Relaxed structures from a DFT study of a free-standing (111) film of 5 cation layers cut from monoclinic (P21/c) ZrO2; with 4 H2O taken up on each face per 49 Å² cell

They can include metastable forms, forms that only their symmetry keeps from distorting, and reference structures, such as a clean host or a free molecule. Many lattices were held, and may come from another functional. Learned potentials proposed many of the starting structures, and made any amorphous part.

A film (16 H, 48 O and 20 Zr atoms), relaxed in r2SCAN+rVV10:
84
Lattice="7.3283 0 0 -3.1496 6.743 0 0 0 30.4" pbc="T T F"
H 3.975 0.198 6.983
H 4.276 1.709 7.012
O 4.693 0.839 7.105
H 3.447 4.864 7.059
H 0.882 2.805 7.187
O 1.717 2.295 7.306
H 2.45 2.953 7.256
H -1.509 3.656 7.492
O 3.856 4.146 7.556
H -1.784 5.884 7.603
O -0.624 3.469 7.853
O -1.097 6.192 8.205
H -0.481 1.945 8.257
O -0.31 1.073 8.735
O 1.661 5.386 8.696
O 3.573 2.042 9.204
Zr 1.745 1.161 9.42
Zr 5.081 0.562 9.462
Zr -0.158 4.637 9.546
Zr 3.23 4.173 9.607
O 1.294 3.176 10.027
O 5.227 4.302 10.17
O 0.037 6.585 10.429
O 3.056 5.974 10.683
O 5.544 1.651 11.174
O 1.122 0.976 11.418
O 3.281 3.39 11.662
O -0.132 4.37 11.812
Zr 5.275 3.417 12.163
Zr 1.393 2.948 12.296
Zr 6.556 0.229 12.434
Zr -0.492 6.482 12.521
O -2.388 5.531 12.886
O 1.499 6.55 13.046
O -0.475 2.196 13.291
O 2.387 1.49 13.556
O 1.834 3.966 14.021
O 4.694 3.266 14.244
O -0.422 5.621 14.495
O 3.461 6.682 14.677
Zr -2.342 5.232 15.112
Zr 1.564 5.708 15.057
Zr 6.254 2.055 15.34
Zr 2.832 2.529 15.286
O 4.356 1.079 15.72
O 0.911 2.141 15.902
O 3.124 4.495 16.153
O -1.344 3.796 16.376
O -1.898 6.272 16.841
O 0.964 5.565 17.106
O 6.318 1.213 17.351
O 2.878 2.229 17.512
Zr 0.981 1.28 17.876
Zr 4.411 0.788 17.962
Zr -0.905 4.814 18.101
Zr 2.543 4.342 18.234
O 0.621 3.39 18.585
O 4.536 4.369 18.735
O 2.517 0.041 18.981
O 2.275 6.109 19.222
O 4.759 1.784 19.716
O 0.45 1.173 19.967
O 2.589 3.458 20.227
O -0.807 4.582 20.371
Zr 4.586 3.583 20.791
Zr 5.883 0.452 20.936
Zr 0.644 3.119 20.85
Zr -1.258 6.597 20.978
O 4.243 5.716 21.196
O 6.156 2.371 21.702
O 0.799 6.682 21.662
H 0.969 5.809 22.14
O 1.589 1.567 22.191
O 1.11 4.288 22.546
H 2.279 1.879 22.788
O 3.959 3.605 22.841
H 1.993 4.1 22.908
H -1.962 4.804 23.142
O -1.23 5.462 23.092
H -0.394 4.952 23.21
O 6.272 0.179 23.296
H 4.373 2.888 23.337
H -0.34 0.823 23.417
H 3.543 6.054 23.39

A film (16 H, 48 O and 20 Zr atoms), relaxed in r2SCAN+rVV10:
84
Lattice="7.3283 0 0 -3.1496 6.743 0 0 0 30.7" pbc="T T F"
H 3.984 0.191 6.975
H 4.276 1.705 7.001
O 4.699 0.837 7.096
H 3.447 4.88 7.057
H 0.886 2.816 7.184
H 2.455 2.962 7.25
O 1.722 2.305 7.302
H -1.5 3.664 7.484
O 3.864 4.164 7.551
H -1.791 5.882 7.61
O -0.617 3.476 7.848
O -1.098 6.196 8.203
H -0.477 1.955 8.253
O -0.306 1.083 8.731
O 1.663 5.392 8.691
O 3.578 2.048 9.195
Zr 1.75 1.168 9.415
Zr 5.086 0.567 9.457
Zr -0.154 4.645 9.544
Zr 3.233 4.18 9.601
O 1.299 3.183 10.023
O 5.232 4.305 10.166
O 0.043 6.592 10.425
O 3.062 5.98 10.677
O 5.546 1.655 11.171
O 1.127 0.982 11.413
O 3.286 3.397 11.657
O -0.128 4.377 11.808
Zr 5.28 3.423 12.157
Zr 1.399 2.954 12.292
Zr 6.561 0.235 12.431
Zr -0.487 6.489 12.518
O -2.384 5.538 12.881
O 1.504 6.554 13.042
O -0.47 2.202 13.285
O 2.395 1.498 13.55
O 1.836 3.972 14.018
O 4.698 3.272 14.24
O -0.418 5.631 14.493
O 3.465 6.689 14.674
Zr -2.338 5.237 15.106
Zr 1.568 5.714 15.055
Zr 6.256 2.062 15.334
Zr 2.837 2.536 15.281
O 4.36 1.086 15.716
O 0.917 2.142 15.893
O 3.13 4.5 16.148
O -1.335 3.805 16.37
O -1.901 6.271 16.841
O 0.971 5.572 17.107
O 6.321 1.231 17.341
O 2.881 2.235 17.51
Zr 0.984 1.282 17.861
Zr 4.421 0.796 17.961
Zr -0.907 4.812 18.104
Zr 2.548 4.35 18.234
O 0.618 3.393 18.583
O 4.545 4.366 18.741
O 2.527 0.042 18.971
O 2.316 6.128 19.202
O 4.763 1.79 19.723
O 0.439 1.158 19.945
O 2.579 3.503 20.221
O -0.805 4.581 20.405
Zr 0.647 3.1 20.837
Zr 4.584 3.578 20.815
Zr 5.895 0.446 20.936
Zr -1.245 6.617 20.959
O 4.275 5.706 21.256
O 0.835 6.638 21.613
O 6.173 2.36 21.725
O 1.692 1.59 22.141
H 0.988 5.751 22.077
H 2.499 2.065 22.496
O 1.02 4.272 22.567
O 3.689 3.183 22.692
H 1.875 4.059 22.977
H -0.361 5.002 23.199
O -1.114 5.66 23.227
O 6.312 0.175 23.299
H 4.346 2.888 23.331
H 3.857 6.238 23.284
H 6.766 1.022 23.426
H -0.754 6.404 23.725

A film (16 H, 48 O and 20 Zr atoms), relaxed in r2SCAN+rVV10:
84
Lattice="7.3283 0 0 -3.1496 6.743 0 0 0 31.1" pbc="T T F"
H 1.253 1.375 7.016
H 4.203 0.022 7.317
H 3.476 4.892 7.415
O 4.66 0.867 7.45
H 3.967 1.549 7.467
O 1.612 2.12 7.514
H 0.861 2.779 7.54
H -1.372 3.725 7.757
O 4.134 4.595 8.052
O -0.518 3.514 8.169
H -2.008 5.713 8.25
O -1.202 6.19 8.607
H -0.493 2.036 8.665
O 1.651 5.42 9.021
O -0.342 1.151 9.134
O 3.546 2.073 9.492
Zr 5.079 0.588 9.81
Zr 1.738 1.164 9.787
Zr 3.238 4.2 9.93
Zr -0.153 4.679 9.905
O 1.301 3.199 10.341
O 5.248 4.266 10.52
O 0.057 6.619 10.799
O 3.073 5.992 11.015
O 5.501 1.644 11.549
O 1.121 0.995 11.774
O 3.279 3.424 12.006
O -0.122 4.383 12.163
Zr 5.279 3.425 12.509
Zr 1.406 2.966 12.642
Zr 6.556 0.235 12.785
Zr -0.483 6.495 12.885
O -2.379 5.542 13.235
O 1.51 6.532 13.402
O -0.471 2.2 13.636
O 2.413 1.51 13.896
O 1.825 3.965 14.384
O 4.7 3.275 14.597
O -0.419 5.646 14.858
O 3.468 6.685 15.031
Zr 1.573 5.71 15.416
Zr -2.335 5.235 15.463
Zr 2.841 2.534 15.639
Zr 6.261 2.059 15.687
O 4.367 1.084 16.071
O 0.925 2.123 16.245
O 3.135 4.494 16.506
O -1.319 3.803 16.72
O -1.908 6.259 17.207
O 0.977 5.568 17.466
O 6.324 1.236 17.7
O 2.885 2.227 17.868
Zr 0.99 1.273 18.218
Zr 4.428 0.79 18.317
Zr -0.899 4.802 18.461
Zr 2.557 4.342 18.594
O 0.628 3.387 18.941
O 4.555 4.345 19.097
O 2.534 0.031 19.328
O 2.333 6.124 19.553
O 4.762 1.777 20.086
O 0.448 1.151 20.303
O 2.586 3.501 20.583
O -0.796 4.571 20.763
Zr 0.657 3.091 21.198
Zr 4.594 3.568 21.175
Zr 5.903 0.437 21.291
Zr -1.235 6.606 21.315
O 4.286 5.696 21.61
O 0.846 6.62 21.968
O 6.182 2.35 22.082
H 0.997 5.735 22.436
O 1.705 1.58 22.497
H 2.511 2.056 22.853
O 1.024 4.257 22.933
O 3.7 3.174 23.053
H 1.879 4.046 23.345
H -0.356 4.994 23.563
O -1.108 5.653 23.588
H 3.869 6.226 23.636
O 6.324 0.164 23.651
H 4.356 2.877 23.691
H 6.778 1.011 23.781
H -0.748 6.399 24.084
